Relaxed structures from a DFT study of one Na atom on free-standing graphene with a single C vacancy, at 6% biaxial tension

They can include metastable forms and reference structures, such as a clean host or a free molecule. Learned potentials proposed many of the starting structures, and made any amorphous part.

A slab (C71Na, net moment 1 μB), relaxed in r2SCAN+rVV10:
72
Lattice="15.6122 0 0 -7.8061 13.5206 0 0 0 14" pbc="T T F"
C 2.622 1.515 6.112
C 5.218 1.5 6.11
C 7.805 1.5 6.111
C 10.392 1.499 6.107
C 12.988 1.515 6.107
C -0.001 1.732 6.127
C -1.304 2.328 6.104
C 1.302 2.328 6.106
C 3.902 2.254 6.108
C 6.506 2.253 6.111
C 9.103 2.252 6.109
C 11.707 2.254 6.105
C -1.318 3.817 6.1
C 1.316 3.817 6.1
C 3.907 3.77 6.106
C 6.506 3.757 6.111
C 9.104 3.757 6.111
C 11.703 3.77 6.106
C -2.615 4.54 6.105
C -0.001 4.549 6.101
C 2.612 4.54 6.104
C 5.203 4.51 6.11
C 7.805 4.507 6.113
C 10.407 4.51 6.111
C -2.607 6.026 6.111
C -0.001 6.035 6.107
C 2.605 6.026 6.107
C 5.201 6.01 6.112
C 7.805 6.007 6.116
C 10.409 6.01 6.116
C -3.902 6.762 6.116
C -1.302 6.774 6.112
C 1.299 6.774 6.109
C 3.9 6.762 6.111
C 6.502 6.759 6.115
C 9.108 6.759 6.118
C -3.892 8.251 6.12
C -1.298 8.265 6.117
C 1.295 8.265 6.113
C 3.889 8.251 6.112
C 6.494 8.251 6.116
C 9.116 8.251 6.12
C -5.183 8.988 6.12
C -2.591 9.007 6.12
C -0.001 9.014 6.116
C 2.589 9.007 6.112
C 5.18 8.987 6.113
C 7.805 9.013 6.119
C -5.161 10.472 6.119
C -2.581 10.503 6.12
C -0.001 10.511 6.117
C 2.579 10.503 6.112
C 5.158 10.471 6.111
C 7.805 10.491 6.123
C -6.444 11.229 6.123
C -3.868 11.246 6.118
C 3.865 11.246 6.109
C 6.441 11.228 6.118
C -1.291 11.26 6.118
C 1.288 11.26 6.114
C -6.308 12.655 6.144
C 6.305 12.654 6.138
C -3.844 12.753 6.114
C -1.286 12.764 6.115
C 1.283 12.764 6.111
C 3.841 12.752 6.106
C -5.141 13.486 6.117
C -2.569 13.514 6.113
C -0.001 13.518 6.113
C 2.567 13.514 6.107
C 5.138 13.485 6.11
Na -0.006 0.011 7.9

A slab (C71Na, net moment 1 μB), relaxed in r2SCAN+rVV10:
72
Lattice="15.6122 0 0 -7.8061 13.5206 0 0 0 14" pbc="T T F"
Na 0.242 0.349 6.115
C -6.279 12.627 7.826
C 6.22 12.762 7.806
C 4.921 13.355 7.834
C 2.623 0.009 7.871
C 5.197 0.018 7.867
C 7.754 0 7.865
C 12.853 1.264 7.86
C 14.315 1.32 7.885
C 5.178 1.524 7.868
C 7.774 1.502 7.865
C 10.358 1.466 7.86
C 2.531 1.575 7.871
C 9.089 2.242 7.864
C 11.695 2.18 7.86
C 3.861 2.297 7.869
C 6.486 2.267 7.866
C -0.38 2.359 7.885
C 1.213 2.485 7.87
C 9.134 3.739 7.866
C 11.776 3.694 7.868
C -1.041 3.842 7.878
C 3.934 3.807 7.868
C 6.527 3.77 7.867
C 1.398 3.918 7.866
C -2.464 4.451 7.872
C 5.24 4.535 7.867
C 7.838 4.506 7.867
C 10.472 4.466 7.868
C 2.68 4.602 7.867
C 0.11 4.676 7.873
C -2.522 5.971 7.87
C 5.242 6.034 7.867
C 7.842 6.006 7.868
C 10.464 5.979 7.869
C 0.06 6.121 7.87
C 2.659 6.084 7.867
C -3.848 6.718 7.869
C 9.148 6.746 7.869
C -1.257 6.789 7.87
C 1.346 6.835 7.867
C 3.943 6.803 7.867
C 6.54 6.774 7.867
C -3.862 8.226 7.87
C 9.142 8.245 7.869
C -1.287 8.28 7.869
C 1.313 8.293 7.867
C 3.919 8.288 7.866
C 6.526 8.271 7.867
C -5.162 8.971 7.869
C -2.585 9.009 7.87
C -0.003 9.028 7.868
C 2.595 9.017 7.866
C 5.212 9.028 7.865
C 7.82 9.028 7.87
C -5.153 10.464 7.866
C -2.595 10.511 7.87
C -0.025 10.518 7.867
C 2.549 10.481 7.865
C 5.166 10.512 7.863
C 7.815 10.518 7.867
C -6.448 11.215 7.865
C 3.814 11.203 7.861
C -3.885 11.259 7.869
C -1.318 11.27 7.868
C 1.251 11.253 7.865
C 6.473 11.311 7.862
C 3.706 12.656 7.854
C -3.875 12.78 7.869
C -1.328 12.777 7.867
C 1.219 12.752 7.865
C 2.483 13.476 7.861

A slab (C71Na, net moment 1 μB), relaxed in r2SCAN+rVV10:
72
Lattice="15.6122 0 0 -7.8061 13.5206 0 0 0 14" pbc="T T F"
C 2.621 0.006 6.131
C 5.195 0.015 6.137
C 12.85 1.26 6.138
C 14.312 1.316 6.114
C 5.176 1.52 6.136
C 7.771 1.498 6.138
C 10.355 1.463 6.141
C 2.528 1.572 6.131
C 9.086 2.238 6.138
C 11.692 2.177 6.14
C 3.858 2.293 6.134
C 6.483 2.264 6.137
C -0.383 2.356 6.117
C 1.21 2.482 6.132
C 9.132 3.735 6.136
C 11.774 3.691 6.134
C -1.044 3.838 6.125
C 3.932 3.803 6.136
C 6.524 3.767 6.137
C 1.395 3.915 6.138
C -2.466 4.448 6.13
C 5.238 4.532 6.136
C 7.836 4.503 6.136
C 10.47 4.463 6.134
C 2.677 4.598 6.137
C 0.108 4.673 6.131
C -2.525 5.967 6.133
C 5.24 6.031 6.137
C 7.84 6.003 6.135
C 10.462 5.976 6.134
C 0.058 6.117 6.135
C 2.656 6.08 6.138
C -3.851 6.714 6.134
C 9.145 6.743 6.134
C -1.259 6.786 6.134
C 1.343 6.831 6.138
C 3.94 6.8 6.138
C 6.538 6.771 6.136
C -3.865 8.223 6.134
C 9.139 8.242 6.134
C -1.289 8.276 6.136
C 1.31 8.29 6.138
C 3.916 8.285 6.138
C 6.524 8.268 6.135
C -5.165 8.967 6.135
C -2.588 9.006 6.135
C -0.005 9.024 6.137
C 2.592 9.014 6.138
C 5.209 9.025 6.138
C 7.818 9.025 6.133
C -5.156 10.461 6.137
C -2.597 10.508 6.135
C -0.028 10.514 6.138
C 2.546 10.477 6.139
C 5.164 10.509 6.138
C 7.812 10.515 6.135
C -6.451 11.211 6.137
C 1.248 11.249 6.138
C 3.812 11.2 6.14
C -3.888 11.255 6.135
C -1.321 11.266 6.137
C 6.471 11.308 6.138
C 1.216 12.749 6.138
C 3.703 12.653 6.146
C -3.878 12.776 6.135
C -1.331 12.773 6.137
C -0.055 13.517 6.138
C 2.481 13.472 6.14
C -6.281 12.624 6.175
C 6.218 12.759 6.192
C 4.919 13.352 6.164
Na 0.237 0.339 7.886
